Relaxed structures: Pd(111) on In2O3(0001) (corundum structure)

The metal film is strained to fit the substrate, and the learned potential PET-MAD placed it. DFT then relaxed the substrate's upper half and the film's two nearest planes, with the rest of the film rigid.

The substrate's slab alone (24 In and 36 O atoms), relaxed in r2SCAN+rVV10:
60
Lattice="8.2459 4.7608 0 0 9.5216 0 0 0 28.2648" pbc="T T F"
In 2.747 1.589 5.5
In 5.496 6.35 5.5
In 8.244 11.11 5.5
O 0.769 1.693 5.641
O 3.828 3.248 5.644
O 0.897 4.583 5.643
O 6.395 4.583 5.643
O 3.518 6.454 5.641
O 1.079 8.009 5.644
O 6.577 8.009 5.644
O 3.646 9.344 5.643
O 6.266 11.215 5.641
In -0.001 0.001 6.588
In 2.748 4.762 6.588
In 5.497 9.523 6.588
In 0 3.174 7.047
In 5.497 3.174 7.047
In 2.749 7.935 7.047
O 1.918 3.316 8.079
O 4.413 4.763 8.082
O 1.915 6.201 8.082
O 7.412 6.201 8.082
O 4.667 8.077 8.079
O 1.664 9.524 8.082
O 7.161 9.524 8.082
O 4.664 10.962 8.082
O 7.415 12.838 8.079
In 2.749 1.587 8.978
In 0 6.348 8.978
In 5.497 6.348 8.978
In -0.001 -0.001 9.599
In 2.748 4.76 9.599
In 5.497 9.521 9.599
O 1.077 1.575 10.532
O 3.573 3.038 10.533
O 0.844 4.904 10.532
O 6.341 4.904 10.532
O 3.825 6.336 10.532
O 0.824 7.799 10.533
O 6.322 7.799 10.533
O 3.593 9.665 10.532
O 6.574 11.097 10.532
In 2.747 7.932 11.558
In 8.244 7.932 11.558
In 5.496 12.693 11.558
In 5.495 6.345 12.024
In 2.747 11.106 12.024
In 8.244 11.106 12.024
O 1.664 3.098 12.954
O 4.726 4.651 12.953
O 1.85 6.526 12.953
O 7.347 6.526 12.953
O 4.413 7.858 12.954
O 1.977 9.412 12.953
O 7.474 9.412 12.953
O 4.599 11.287 12.953
O 7.161 12.619 12.954
In 2.747 4.758 13.069
In 5.495 9.519 13.069
In 8.244 14.28 13.069

The strained film alone (52 Pd atoms), relaxed in r2SCAN+rVV10:
52
Lattice="8.2459 4.7608 0 0 9.5216 0 0 0 28.2648" pbc="T T F"
Pd 2.926 2.218 15.213
Pd 0.389 2.95 15.213
Pd 4.829 4.049 15.213
Pd 2.292 4.781 15.213
Pd 6.732 5.88 15.213
Pd 4.195 6.613 15.213
Pd 1.658 7.345 15.213
Pd 6.098 8.444 15.213
Pd 3.56 9.176 15.213
Pd 1.023 9.909 15.213
Pd 8.001 10.275 15.213
Pd 5.463 11.007 15.213
Pd 7.366 12.838 15.213
Pd 1.447 1.853 17.549
Pd 3.35 3.684 17.549
Pd 0.813 4.416 17.549
Pd 7.79 4.782 17.549
Pd 5.253 5.515 17.549
Pd 2.716 6.247 17.549
Pd 0.178 6.98 17.549
Pd 7.156 7.346 17.549
Pd 4.618 8.078 17.549
Pd 2.081 8.811 17.549
Pd 6.521 9.909 17.549
Pd 3.984 10.642 17.549
Pd 5.887 12.473 17.549
Pd 4.408 2.586 19.889
Pd 1.871 3.319 19.889
Pd 6.311 4.417 19.889
Pd 3.774 5.15 19.889
Pd 1.237 5.882 19.889
Pd 8.214 6.248 19.889
Pd 5.677 6.981 19.889
Pd 3.14 7.713 19.889
Pd 0.602 8.446 19.889
Pd 7.58 8.812 19.889
Pd 5.043 9.544 19.889
Pd 2.505 10.277 19.889
Pd 6.946 11.375 19.889
Pd 2.928 2.22 22.136
Pd 0.391 2.952 22.136
Pd 4.831 4.051 22.136
Pd 2.294 4.783 22.136
Pd 6.734 5.882 22.136
Pd 4.197 6.614 22.136
Pd 1.66 7.347 22.136
Pd 6.1 8.445 22.136
Pd 3.562 9.178 22.136
Pd 1.025 9.91 22.136
Pd 8.003 10.277 22.136
Pd 5.465 11.009 22.136
Pd 7.368 12.84 22.136
